Relaxed point defects in FeAsSe (P21/c)

Each is one defect in a periodic cell, named by the atoms that it adds and removes. Nearby atoms may have rearranged, and its site needn't be the most stable one. Unless it was free, the lattice is the bulk crystal's, which may come from another functional.

Fe in place of one Se atom (As24Fe25Se23, charge +1, atomic moments summing to 5.2 μB), loosely relaxed in r2SCAN:
72
Lattice="1.2791 0 10.9375 8.2058 -5.8382 -5.47 8.2058 5.8382 -5.47" pbc="T T T"
Se 15.094 -0.771 -10.023
As 13.544 0.813 -8.856
Fe 13.205 0.008 -6.688
Fe 15.543 0.694 -6.317
As 12.286 2.123 -6.147
As 10.049 -2.114 -4.791
As 10.051 3.701 -4.784
Se 6.886 -0.752 -4.504
Se 12.824 -0.746 -4.508
Fe 9.07 0.001 -4.299
Fe 15.024 -0.03 -4.099
Fe 6.239 -2.914 -3.889
Fe 12.116 -2.92 -3.891
Fe 6.21 2.918 -3.916
Fe 12.127 2.914 -3.899
Se 8.395 -3.688 -3.743
Se 8.386 2.158 -3.701
As 5.237 0.805 -3.417
As 11.164 0.792 -3.428
As 8.863 5.044 -2.059
As 14.653 -0.861 -1.956
As 8.907 -0.744 -2.037
Se 11.596 -2.157 -1.779
Se 5.683 -2.126 -1.788
Se 5.709 3.706 -1.789
Se 11.623 3.682 -1.778
Fe 7.85 -2.872 -1.663
Fe 7.901 2.943 -1.561
Fe 16.752 -0.004 -1.295
Fe 5.049 0.021 -1.162
Fe 10.948 0.008 -1.165
Se 7.225 0.775 -0.962
Se 13.104 0.778 -0.925
As 9.898 -3.757 -0.717
As 4.078 2.126 -0.682
As 9.994 2.119 -0.689
As 7.692 -2.122 0.67
As 13.608 -2.13 0.695
As 7.726 3.73 0.72
Se 4.577 -0.768 0.961
Se 10.487 -0.757 0.96
Fe 0.89 -0.013 1.183
Fe 6.739 0.002 1.152
Fe 12.666 -0.001 1.212
Fe 9.789 -2.911 1.528
Fe 9.805 2.909 1.561
Se 6.092 -3.692 1.786
Se 11.968 -3.687 1.754
Se 6.073 2.15 1.779
Se 11.99 2.155 1.786
As 8.884 -5.006 1.901
As 8.833 0.792 2.035
As 2.965 0.808 2.051
As 6.543 -0.797 3.411
As 12.397 -0.823 3.427
Se 9.296 -2.155 3.679
Se 9.297 3.669 3.671
Fe 5.579 -2.909 3.901
Fe 11.471 -2.917 3.893
Fe 5.544 2.904 3.904
Fe 11.48 2.931 3.904
Fe 2.743 -0.014 4.294
Fe 8.621 0.007 4.293
Se 4.912 0.755 4.502
Se 10.8 0.776 4.505
As 7.65 -3.704 4.763
As 7.646 2.118 4.777
As 5.423 -2.115 6.157
Se 2.302 -0.79 6.419
Fe 4.444 -0.004 6.626
As 4.249 -0.786 8.88
Se 2.579 0.748 9.927

Fe in place of one Se atom (As24Fe25Se23, charge -1, atomic moments summing to 5.2 μB), loosely relaxed in r2SCAN:
72
Lattice="1.2791 0 10.9375 8.2058 -5.8382 -5.47 8.2058 5.8382 -5.47" pbc="T T T"
Se 15.129 -0.76 -10.041
As 13.553 0.8 -8.867
Fe 13.222 0 -6.685
Fe 15.513 0.712 -6.364
As 12.292 2.126 -6.157
As 10.038 -2.119 -4.792
As 10.043 3.721 -4.777
Se 6.886 -0.762 -4.507
Se 12.819 -0.744 -4.505
Fe 9.052 0.008 -4.33
Fe 15.011 -0.018 -4.127
Fe 6.226 -2.917 -3.909
Fe 12.117 -2.92 -3.887
Fe 6.217 2.913 -3.911
Fe 12.125 2.916 -3.897
Se 8.396 -3.694 -3.691
Se 8.387 2.158 -3.702
As 5.239 0.801 -3.411
As 11.141 0.791 -3.43
As 8.88 -0.776 -2.075
As 14.654 -0.853 -1.966
As 8.87 5.047 -2.024
Se 11.589 -2.158 -1.78
Se 5.714 -2.141 -1.782
Se 5.716 3.699 -1.79
Se 11.62 3.685 -1.777
Fe 7.874 -2.881 -1.612
Fe 7.899 2.926 -1.56
Fe 16.724 0 -1.351
Fe 10.936 0.007 -1.178
Fe 5.049 0.012 -1.149
Se 7.224 0.771 -0.973
Se 13.091 0.778 -0.943
As 9.898 -3.751 -0.692
As 4.058 2.123 -0.679
As 9.985 2.115 -0.69
As 7.717 -2.131 0.664
As 13.622 -2.133 0.692
As 7.731 3.732 0.702
Se 4.582 -0.768 0.971
Se 10.486 -0.761 0.957
Fe 6.744 0.002 1.144
Fe 0.902 -0.007 1.229
Fe 12.67 0.001 1.199
Fe 9.813 -2.909 1.555
Fe 9.814 2.908 1.559
Se 6.088 -3.688 1.781
Se 11.973 -3.682 1.767
Se 6.07 2.148 1.772
Se 11.992 2.156 1.789
As 8.883 -4.999 1.921
As 8.829 0.789 2.043
As 2.953 0.802 2.064
As 6.556 -0.796 3.403
As 12.409 -0.816 3.425
Se 9.308 -2.151 3.684
Se 9.291 3.677 3.657
Fe 5.571 -2.907 3.888
Fe 11.468 -2.915 3.887
Fe 5.544 2.908 3.895
Fe 11.471 2.933 3.901
Fe 2.763 -0.016 4.323
Fe 8.634 0.003 4.303
Se 4.915 0.76 4.504
Se 10.803 0.779 4.499
As 7.643 -3.704 4.747
As 7.648 2.119 4.778
As 5.421 -2.116 6.145
Se 2.302 -0.786 6.43
Fe 4.443 0.002 6.628
As 4.237 -0.778 8.892
Se 2.56 0.749 9.967

Fe in place of one Se atom (As24Fe25Se23, charge +3, atomic moments summing to 3.1 μB), loosely relaxed in r2SCAN:
72
Lattice="1.2791 0 10.9375 8.2058 -5.8382 -5.47 8.2058 5.8382 -5.47" pbc="T T T"
Se 15.091 -0.783 -10.048
As 13.567 0.826 -8.919
Fe 13.252 0.031 -6.721
Fe 15.827 0.688 -6.195
As 12.24 2.179 -6.147
As 10.054 -2.112 -4.78
As 10.042 3.701 -4.787
Se 6.89 -0.761 -4.512
Se 12.855 -0.741 -4.473
Fe 9.078 -0.003 -4.292
Fe 15.013 -0.03 -4.053
Fe 6.19 2.91 -3.951
Fe 6.239 -2.919 -3.9
Fe 12.125 -2.913 -3.896
Fe 12.118 2.922 -3.905
Se 8.398 -3.687 -3.749
Se 8.379 2.154 -3.713
As 5.262 0.792 -3.427
As 11.164 0.806 -3.44
As 8.864 4.997 -2.124
As 8.889 -0.746 -2.032
As 14.664 -0.871 -1.915
Se 5.688 -2.138 -1.795
Se 11.604 -2.145 -1.794
Se 5.679 3.652 -1.813
Se 11.611 3.683 -1.781
Fe 7.844 -2.897 -1.652
Fe 7.907 2.961 -1.532
Fe 16.748 -0.003 -1.303
Fe 5.043 0.012 -1.17
Fe 10.947 0.015 -1.166
Se 7.223 0.768 -0.949
Se 13.108 0.789 -0.922
As 9.902 -3.72 -0.718
As 4.062 2.101 -0.677
As 10.002 2.124 -0.684
As 7.691 -2.118 0.68
As 13.584 -2.129 0.697
As 7.719 3.729 0.758
Se 4.578 -0.759 0.964
Se 10.478 -0.756 0.963
Fe 0.885 -0.013 1.169
Fe 6.741 0.002 1.158
Fe 12.679 0.006 1.231
Fe 9.791 -2.908 1.521
Fe 9.808 2.905 1.568
Se 6.084 -3.685 1.789
Se 11.97 -3.686 1.761
Se 6.067 2.14 1.78
Se 11.989 2.158 1.788
As 8.887 -5.009 1.897
As 2.963 0.825 2.027
As 8.834 0.801 2.029
As 6.525 -0.803 3.419
As 12.353 -0.833 3.426
Se 9.292 -2.154 3.672
Se 9.284 3.672 3.671
Fe 5.573 -2.898 3.905
Fe 11.468 -2.914 3.902
Fe 5.533 2.901 3.901
Fe 11.458 2.932 3.895
Fe 2.673 0.003 4.264
Fe 8.606 0.004 4.274
Se 4.894 0.748 4.505
Se 10.79 0.778 4.509
As 7.658 -3.701 4.746
As 7.637 2.102 4.748
As 5.425 -2.119 6.168
Se 2.299 -0.797 6.427
Fe 4.46 -0.011 6.66
As 4.231 -0.792 8.901
Se 2.566 0.757 9.919

As in place of one Fe atom (As25Fe23Se24, charge +1), loosely relaxed in r2SCAN:
72
Lattice="1.2791 0 10.9375 8.2058 -5.8382 -5.47 8.2058 5.8382 -5.47" pbc="T T T"
As 13.452 0.794 -8.898
Fe 13.268 -0.011 -6.646
Se 15.408 0.794 -6.457
As 12.3 2.111 -6.178
As 10.032 -2.108 -4.794
As 10.138 3.468 -4.837
Se 12.776 -0.77 -4.519
Se 6.863 -0.749 -4.503
Fe 14.914 0.004 -4.369
Fe 9.044 0.011 -4.33
Fe 6.204 -2.895 -3.888
Fe 12.132 -2.916 -3.877
Fe 6.221 2.944 -3.905
Fe 12.134 2.893 -3.872
Se 8.372 -3.549 -3.675
Se 8.37 2.139 -3.698
As 5.226 0.815 -3.404
As 11.138 0.771 -3.408
As 8.856 -0.771 -2.055
As 14.701 -0.799 -2.109
Se 5.707 -2.129 -1.767
Se 11.613 -2.143 -1.762
Se 5.716 3.68 -1.781
As 8.899 4.995 -1.788
Se 11.632 3.666 -1.746
Fe 7.875 -2.89 -1.576
Fe 7.898 2.922 -1.567
Fe 16.717 0.011 -1.332
Fe 5.034 0.008 -1.135
Fe 10.937 -0.001 -1.146
Se 7.212 0.78 -0.972
Se 13.101 0.769 -0.994
As 9.974 -3.7 -0.663
As 4.047 2.122 -0.677
As 9.97 2.106 -0.663
As 13.623 -2.106 0.649
As 7.727 -2.106 0.681
As 7.717 3.721 0.692
Se 16.314 -0.746 0.825
Se 4.603 -0.781 0.98
Se 10.466 -0.761 0.973
Fe 6.752 0.008 1.145
Fe 12.633 0.009 1.13
As 1.104 -0.182 1.372
Fe 9.801 -2.904 1.575
Fe 9.81 2.917 1.587
Se 11.973 2.152 1.742
Se 6.086 -3.693 1.756
Se 11.971 -3.672 1.76
Se 6.092 2.155 1.765
As 8.793 -5.018 2
As 8.83 0.796 2.06
As 3.149 0.832 2.204
As 6.575 -0.8 3.404
As 12.46 -0.806 3.379
Se 9.304 -2.147 3.701
Se 9.273 3.701 3.664
Fe 5.58 -2.917 3.867
Fe 11.464 -2.927 3.874
Fe 5.568 2.92 3.868
Fe 11.461 2.905 3.861
Fe 8.643 0.001 4.32
Fe 2.783 -0.005 4.375
Se 10.807 0.748 4.472
Se 4.96 0.773 4.528
As 7.638 -3.714 4.756
As 7.66 2.135 4.777
As 5.411 -2.114 6.134
Se 2.276 -0.766 6.472
Fe 4.431 0.01 6.619
As 4.227 -0.78 8.892
Se 2.478 0.753 9.898

As in place of one Fe atom (As25Fe23Se24, charge +3), loosely relaxed in r2SCAN:
72
Lattice="1.2791 0 10.9375 8.2058 -5.8382 -5.47 8.2058 5.8382 -5.47" pbc="T T T"
As 13.43 0.789 -8.882
Fe 13.273 -0.011 -6.628
Se 15.413 0.777 -6.437
As 12.307 2.117 -6.171
As 10.075 -2.104 -4.822
As 10.134 3.455 -4.849
Se 6.856 -0.754 -4.5
Se 12.774 -0.762 -4.507
Fe 9.046 -0.001 -4.324
Fe 14.922 0.002 -4.337
Fe 6.206 -2.914 -3.878
Fe 12.137 -2.909 -3.874
Fe 6.222 2.942 -3.9
Fe 12.125 2.914 -3.862
Se 8.367 -3.526 -3.689
Se 8.367 2.135 -3.691
As 5.227 0.807 -3.401
As 11.138 0.774 -3.397
As 14.712 -0.802 -2.106
As 8.867 -0.781 -2.049
Se 5.719 -2.138 -1.76
Se 11.622 -2.143 -1.756
Se 5.718 3.676 -1.768
As 8.896 4.987 -1.771
Se 11.636 3.666 -1.728
Fe 7.902 -2.933 -1.582
Fe 7.898 2.914 -1.565
Fe 16.753 0.006 -1.25
Fe 5.044 0.002 -1.134
Fe 10.948 -0.006 -1.141
Se 7.221 0.769 -0.97
Se 13.112 0.772 -0.981
As 9.989 -3.705 -0.659
As 4.06 2.118 -0.68
As 9.976 2.102 -0.656
As 7.723 -2.1 0.689
As 13.607 -2.111 0.655
As 7.718 3.711 0.705
Se 16.249 -0.767 0.843
Se 4.605 -0.776 0.984
Se 10.461 -0.761 0.975
Fe 6.754 0.005 1.144
Fe 12.627 0.006 1.135
As 1.102 -0.128 1.411
Fe 9.799 -2.911 1.586
Fe 9.81 2.92 1.601
Se 6.077 -3.691 1.761
Se 11.973 -3.675 1.752
Se 11.971 2.146 1.751
Se 6.097 2.153 1.77
As 8.795 -5.022 2.007
As 8.831 0.794 2.066
As 3.169 0.837 2.216
As 6.578 -0.8 3.407
As 12.463 -0.797 3.385
Se 9.3 -2.149 3.706
Se 9.274 3.695 3.686
Fe 5.582 -2.921 3.876
Fe 11.462 -2.921 3.859
Fe 5.582 2.921 3.875
Fe 11.463 2.915 3.867
Fe 8.645 -0.006 4.328
Fe 2.783 -0.011 4.385
Se 10.805 0.746 4.475
Se 4.967 0.773 4.531
As 7.646 -3.715 4.766
As 7.666 2.122 4.785
As 5.415 -2.113 6.141
Se 2.279 -0.771 6.485
Fe 4.434 0.008 6.617
As 4.244 -0.786 8.883
Se 2.508 0.768 9.849

As in place of one Fe atom (As25Fe23Se24, charge -1), loosely relaxed in r2SCAN:
72
Lattice="1.2791 0 10.9375 8.2058 -5.8382 -5.47 8.2058 5.8382 -5.47" pbc="T T T"
As 13.452 0.791 -8.888
Fe 13.263 -0.01 -6.643
Se 15.414 0.786 -6.437
As 12.301 2.113 -6.179
As 10.038 -2.105 -4.793
As 10.144 3.478 -4.838
Se 6.869 -0.758 -4.503
Se 12.776 -0.772 -4.514
Fe 9.046 0.009 -4.317
Fe 14.91 0.004 -4.349
Fe 6.212 -2.903 -3.896
Fe 12.132 -2.918 -3.881
Fe 6.201 2.921 -3.894
Fe 12.127 2.887 -3.889
Se 8.381 -3.55 -3.655
Se 8.362 2.14 -3.688
As 5.224 0.808 -3.408
As 11.137 0.774 -3.407
As 14.709 -0.795 -2.089
As 8.855 -0.774 -2.043
Se 5.718 -2.129 -1.77
Se 11.621 -2.148 -1.761
Se 5.718 3.675 -1.773
As 8.888 4.997 -1.782
Se 11.642 3.666 -1.75
Fe 7.881 -2.889 -1.553
Fe 7.898 2.913 -1.551
Fe 16.723 0.008 -1.329
Fe 5.035 0.004 -1.162
Fe 10.929 -0.004 -1.157
Se 7.211 0.772 -0.955
Se 13.104 0.771 -0.978
As 9.981 -3.707 -0.655
As 4.054 2.12 -0.679
As 9.969 2.104 -0.66
As 7.733 -2.11 0.696
As 13.629 -2.109 0.656
As 7.718 3.719 0.7
Se 16.284 -0.753 0.873
Se 4.603 -0.774 0.972
Se 10.477 -0.759 0.973
Fe 6.77 0.004 1.169
Fe 12.643 0.009 1.151
As 1.078 -0.172 1.377
Fe 9.807 -2.906 1.582
Fe 9.809 2.911 1.586
Se 6.078 -3.694 1.774
Se 11.974 -3.671 1.762
Se 11.968 2.146 1.754
Se 6.095 2.152 1.781
As 8.799 -5.023 2.016
As 8.836 0.794 2.067
As 3.153 0.827 2.193
As 6.582 -0.806 3.416
As 12.462 -0.804 3.388
Se 9.316 -2.151 3.705
Se 9.276 3.703 3.677
Fe 5.599 -2.919 3.895
Fe 11.478 -2.912 3.871
Fe 5.582 2.925 3.886
Fe 11.467 2.901 3.869
Fe 8.65 -0.002 4.322
Fe 2.793 -0.004 4.381
Se 4.96 0.772 4.532
Se 10.81 0.75 4.486
As 7.651 -3.727 4.766
As 7.662 2.128 4.787
As 5.412 -2.114 6.143
Se 2.275 -0.771 6.47
Fe 4.436 0.005 6.62
As 4.229 -0.78 8.886
Se 2.532 0.761 9.899

As in place of one Fe atom (As25Fe23Se24, charge +2, atomic moments summing to 1 μB), relaxed in r2SCAN:
72
Lattice="1.2791 0 10.9375 8.2058 -5.8382 -5.47 8.2058 5.8382 -5.47" pbc="T T T"
As 13.441 0.796 -8.886
Fe 13.265 -0.01 -6.644
Se 15.406 0.792 -6.438
As 12.305 2.108 -6.174
As 10.045 -2.114 -4.784
As 10.136 3.465 -4.839
Se 12.783 -0.767 -4.514
Se 6.861 -0.749 -4.505
Fe 9.056 0.003 -4.304
Fe 14.942 -0.001 -4.323
Fe 6.183 -2.906 -3.917
Fe 12.141 -2.913 -3.875
Fe 6.22 2.928 -3.893
Fe 12.139 2.888 -3.874
Se 8.368 -3.55 -3.666
Se 8.375 2.141 -3.682
As 5.235 0.815 -3.404
As 11.152 0.77 -3.407
As 14.661 -0.811 -2.09
As 8.863 -0.771 -2.039
Se 5.709 -2.14 -1.771
Se 11.617 -2.144 -1.758
Se 5.715 3.678 -1.769
Se 11.626 3.668 -1.754
As 8.881 4.996 -1.77
Fe 7.896 2.926 -1.552
Fe 7.903 -2.891 -1.533
Fe 16.721 0.008 -1.319
Fe 5.034 0.012 -1.152
Fe 10.942 0.001 -1.151
Se 7.218 0.775 -0.958
Se 13.107 0.775 -0.973
As 9.999 -3.704 -0.665
As 4.059 2.128 -0.676
As 9.977 2.105 -0.669
As 7.727 -2.099 0.709
As 13.617 -2.12 0.67
As 7.718 3.711 0.712
Se 16.266 -0.772 0.87
Se 4.601 -0.784 0.972
Se 10.468 -0.76 0.973
Fe 6.756 0.004 1.167
Fe 12.641 0.001 1.151
As 1.093 -0.165 1.37
Fe 9.807 -2.905 1.58
Fe 9.812 2.912 1.586
Se 6.093 -3.69 1.77
Se 11.98 -3.672 1.767
Se 11.978 2.145 1.751
Se 6.097 2.152 1.776
As 8.83 -5.011 1.971
As 8.837 0.793 2.059
As 3.163 0.838 2.194
As 6.567 -0.799 3.415
As 12.459 -0.808 3.394
Se 9.312 -2.146 3.702
Se 9.283 3.675 3.678
Fe 5.574 -2.912 3.875
Fe 11.476 -2.914 3.881
Fe 5.573 2.914 3.887
Fe 11.468 2.902 3.867
Fe 8.636 0.001 4.308
Fe 2.769 -0.003 4.36
Se 10.814 0.742 4.485
Se 4.961 0.77 4.539
As 7.638 -3.695 4.754
As 7.658 2.121 4.789
As 5.393 -2.111 6.137
Se 2.29 -0.777 6.475
Fe 4.44 0.007 6.633
As 4.238 -0.797 8.894
Se 2.535 0.767 9.864

As in place of one Se atom (As25Fe24Se23, charge +1), loosely relaxed in r2SCAN:
72
Lattice="1.2791 0 10.9375 8.2058 -5.8382 -5.47 8.2058 5.8382 -5.47" pbc="T T T"
Se 15.082 -0.765 -10.003
As 13.456 0.8 -8.862
Fe 13.259 -0.013 -6.593
As 15.441 0.788 -6.463
As 12.28 2.111 -6.159
As 10.036 -2.122 -4.82
As 10.031 3.721 -4.82
Se 6.884 -0.767 -4.513
Se 12.806 -0.766 -4.486
Fe 9.054 0.002 -4.35
Fe 15.044 0.008 -4.237
Fe 6.214 -2.916 -3.898
Fe 12.111 -2.925 -3.888
Fe 6.218 2.93 -3.902
Fe 12.118 2.917 -3.9
Se 8.379 -3.687 -3.731
Se 8.391 2.153 -3.731
As 5.235 0.797 -3.423
As 11.135 0.789 -3.425
As 8.879 -0.791 -2.089
As 8.828 5.065 -2.055
As 14.672 -0.856 -1.975
Se 5.722 -2.155 -1.776
Se 11.603 -2.153 -1.782
Se 5.727 3.69 -1.768
Se 11.61 3.688 -1.789
Fe 7.888 -2.918 -1.614
Fe 7.889 2.905 -1.613
Fe 16.752 -0.013 -1.264
Fe 5.051 -0.001 -1.163
Fe 10.95 0.001 -1.162
Se 7.22 0.769 -0.995
Se 13.097 0.783 -0.976
As 9.957 -3.719 -0.718
As 4.067 2.118 -0.691
As 9.968 2.117 -0.703
As 7.724 -2.107 0.651
As 13.612 -2.122 0.678
As 7.736 3.717 0.664
Se 4.568 -0.772 0.951
Se 10.472 -0.754 0.953
Fe 0.83 0.002 1.079
Fe 6.737 0.004 1.122
Fe 12.642 0.002 1.141
Fe 9.821 -2.905 1.563
Fe 9.807 2.912 1.564
Se 11.982 -3.688 1.736
Se 6.071 2.15 1.742
Se 11.978 2.151 1.745
Se 6.089 -3.675 1.755
As 8.904 -4.985 1.895
As 2.903 0.78 2.033
As 8.822 0.794 2.037
As 6.56 -0.795 3.386
As 12.471 -0.79 3.398
Se 9.309 -2.151 3.685
Se 9.297 3.668 3.669
Fe 11.472 -2.922 3.847
Fe 5.575 -2.915 3.861
Fe 5.562 2.91 3.865
Fe 11.472 2.918 3.857
Fe 2.75 -0.002 4.294
Fe 8.641 -0.004 4.304
Se 4.914 0.756 4.473
Se 10.814 0.766 4.473
As 7.646 -3.709 4.76
As 7.659 2.104 4.772
As 5.417 -2.119 6.126
Se 2.295 -0.787 6.409
Fe 4.439 0 6.589
As 4.254 -0.795 8.853
Se 2.58 0.765 9.91

Se in place of one Fe atom (As24Fe23Se25, charge +2), loosely relaxed in r2SCAN:
72
Lattice="1.2791 0 10.9375 8.2058 -5.8382 -5.47 8.2058 5.8382 -5.47" pbc="T T T"
As 13.438 0.809 -8.888
Fe 13.273 -0.012 -6.638
Se 15.407 0.799 -6.467
As 12.32 2.112 -6.173
As 10.016 -2.105 -4.791
As 10.172 3.395 -4.821
Se 12.778 -0.776 -4.519
Se 6.864 -0.743 -4.494
Fe 14.926 -0.002 -4.362
Fe 9.046 0.021 -4.326
Fe 6.208 -2.885 -3.88
Fe 12.119 -2.925 -3.875
Fe 12.151 2.884 -3.855
Fe 6.213 2.951 -3.904
Se 8.375 -3.548 -3.676
Se 8.356 2.131 -3.682
As 5.224 0.813 -3.397
As 11.146 0.76 -3.398
As 8.859 -0.77 -2.051
As 14.714 -0.799 -2.115
Se 5.71 -2.122 -1.762
Se 11.614 -2.143 -1.758
Se 5.713 3.678 -1.775
Se 11.646 3.662 -1.726
As 8.917 4.974 -1.749
Fe 7.873 -2.884 -1.577
Fe 7.901 2.922 -1.562
Fe 16.742 0.011 -1.268
Fe 5.034 0.011 -1.127
Fe 10.944 -0.001 -1.138
Se 7.215 0.778 -0.962
Se 13.112 0.77 -0.983
As 9.97 -3.695 -0.659
As 4.043 2.119 -0.677
As 9.976 2.102 -0.65
As 13.604 -2.105 0.647
As 7.729 -2.106 0.683
As 7.72 3.714 0.703
Se 16.222 -0.764 0.817
Se 4.613 -0.793 0.988
Se 10.461 -0.758 0.978
Fe 12.625 0.014 1.135
Fe 6.75 0.009 1.152
Se 1.163 -0.274 1.382
Fe 9.8 -2.899 1.582
Fe 9.807 2.92 1.604
Se 11.971 -3.669 1.749
Se 11.971 2.156 1.748
Se 6.102 -3.694 1.768
Se 6.089 2.152 1.767
As 8.797 -5.018 2.006
As 8.828 0.798 2.069
As 3.181 0.82 2.247
As 6.583 -0.803 3.41
As 12.463 -0.799 3.382
Se 9.305 -2.141 3.706
Se 9.282 3.696 3.691
Fe 5.59 -2.923 3.877
Fe 11.461 -2.927 3.859
Fe 5.574 2.921 3.868
Fe 11.469 2.913 3.87
Fe 8.648 0.004 4.327
Fe 2.788 -0.006 4.394
Se 4.975 0.774 4.537
Se 10.812 0.75 4.477
As 7.649 -3.701 4.779
As 7.663 2.129 4.783
As 5.414 -2.112 6.144
Se 2.283 -0.768 6.494
Fe 4.436 0.011 6.618
As 4.232 -0.775 8.89
Se 2.476 0.786 9.807

Se in place of one Fe atom (As24Fe23Se25, charge +1, atomic moments summing to 1 μB), loosely relaxed in r2SCAN:
72
Lattice="1.2791 0 10.9375 8.2058 -5.8382 -5.47 8.2058 5.8382 -5.47" pbc="T T T"
As 13.432 0.803 -8.891
Fe 13.269 -0.008 -6.639
Se 15.409 0.791 -6.467
As 12.316 2.113 -6.172
As 10.028 -2.1 -4.803
As 10.164 3.407 -4.813
Se 12.781 -0.773 -4.517
Se 6.866 -0.749 -4.496
Fe 14.929 0.003 -4.361
Fe 9.045 0.02 -4.324
Fe 6.211 -2.89 -3.881
Fe 12.123 -2.923 -3.875
Fe 6.19 2.911 -3.886
Fe 12.149 2.885 -3.861
Se 8.38 -3.545 -3.682
Se 8.345 2.13 -3.677
As 5.217 0.8 -3.394
As 11.144 0.765 -3.4
As 8.861 -0.773 -2.05
As 14.709 -0.798 -2.106
Se 5.712 -2.125 -1.762
Se 11.616 -2.145 -1.759
Se 5.712 3.674 -1.768
As 8.909 4.968 -1.761
Se 11.648 3.665 -1.73
Fe 7.876 -2.888 -1.58
Fe 7.898 2.909 -1.552
Fe 16.743 0.016 -1.284
Fe 5.037 0.006 -1.127
Fe 10.944 -0.001 -1.145
Se 7.214 0.772 -0.96
Se 13.114 0.773 -0.982
As 9.973 -3.7 -0.661
As 4.042 2.123 -0.679
As 9.974 2.103 -0.65
As 13.613 -2.103 0.65
As 7.729 -2.11 0.681
As 7.72 3.715 0.701
Se 16.2 -0.774 0.867
Se 4.609 -0.791 0.986
Se 10.462 -0.757 0.973
Fe 12.619 0.021 1.135
Fe 6.753 0.004 1.152
Se 1.134 -0.256 1.378
Fe 9.799 -2.896 1.576
Fe 9.806 2.917 1.606
Se 11.974 -3.665 1.741
Se 6.1 -3.695 1.767
Se 6.088 2.151 1.769
Se 11.967 2.157 1.752
As 8.808 -5.018 2.011
As 8.826 0.795 2.069
As 3.17 0.816 2.229
As 6.583 -0.801 3.41
As 12.468 -0.788 3.376
Se 9.314 -2.139 3.701
Se 9.279 3.699 3.695
Fe 11.479 -2.892 3.839
Fe 5.596 -2.92 3.879
Fe 5.575 2.922 3.87
Fe 11.468 2.915 3.877
Fe 8.646 0.004 4.328
Fe 2.792 -0.006 4.397
Se 4.969 0.774 4.535
Se 10.81 0.754 4.48
As 7.655 -3.702 4.776
As 7.655 2.127 4.792
As 5.414 -2.113 6.143
Se 2.282 -0.772 6.49
Fe 4.437 0.004 6.615
As 4.232 -0.771 8.887
Se 2.542 0.799 9.819

Se in place of one Fe atom (As24Fe23Se25, charge +3, atomic moments summing to 3.1 μB), loosely relaxed in r2SCAN:
72
Lattice="1.2791 0 10.9375 8.2058 -5.8382 -5.47 8.2058 5.8382 -5.47" pbc="T T T"
As 13.474 0.819 -8.963
Fe 13.223 0.008 -6.746
Se 15.405 0.789 -6.372
As 12.313 2.127 -6.202
As 10.02 -2.11 -4.762
As 10.151 3.401 -4.806
Se 12.837 -0.756 -4.534
Se 6.869 -0.74 -4.518
Fe 9.077 0.007 -4.271
Fe 15.079 -0.015 -4.114
Fe 6.188 -2.904 -3.955
Fe 6.177 2.921 -3.966
Fe 12.126 -2.92 -3.913
Fe 12.162 2.867 -3.887
Se 8.358 2.134 -3.657
Se 8.373 -3.535 -3.619
As 5.219 0.801 -3.428
As 11.189 0.762 -3.424
As 14.613 -0.85 -2.007
As 8.857 -0.764 -2.008
Se 5.733 -2.129 -1.774
Se 11.617 -2.13 -1.788
Se 5.705 3.676 -1.803
Se 11.633 3.657 -1.754
As 8.896 4.994 -1.714
Fe 7.915 2.935 -1.488
Fe 7.971 -2.872 -1.414
Fe 16.675 0.007 -1.398
Fe 5.015 0.017 -1.177
Fe 10.932 0.01 -1.168
Se 7.203 0.78 -0.94
Se 13.083 0.784 -0.944
As 10.075 -3.746 -0.73
As 4.042 2.124 -0.701
As 9.998 2.096 -0.663
As 13.57 -2.104 0.674
As 7.656 -2.059 0.78
Se 16.214 -0.784 0.762
As 7.743 3.708 0.768
Se 4.594 -0.797 0.962
Se 10.462 -0.736 0.95
Fe 6.749 0.012 1.203
Fe 12.629 0.014 1.186
Se 1.108 -0.244 1.381
Fe 9.766 -2.888 1.48
Fe 9.821 2.906 1.598
Se 11.97 -3.665 1.747
Se 6.114 -3.702 1.833
Se 6.09 2.159 1.791
Se 11.977 2.154 1.772
As 8.932 -4.983 1.938
As 8.852 0.812 2.042
As 3.184 0.816 2.197
As 6.541 -0.804 3.445
As 12.402 -0.814 3.416
Se 9.304 -2.14 3.67
Se 9.28 3.685 3.667
Fe 5.583 -2.912 3.913
Fe 11.451 -2.907 3.859
Fe 5.56 2.912 3.905
Fe 11.46 2.919 3.885
Fe 8.62 0.005 4.274
Fe 2.805 -0.009 4.366
Se 4.97 0.768 4.543
Se 10.799 0.752 4.492
As 7.662 -3.713 4.716
As 7.666 2.112 4.746
As 5.376 -2.094 6.155
Se 2.315 -0.793 6.465
Fe 4.434 0.001 6.609
As 4.211 -0.782 8.887
Se 2.48 0.78 9.787
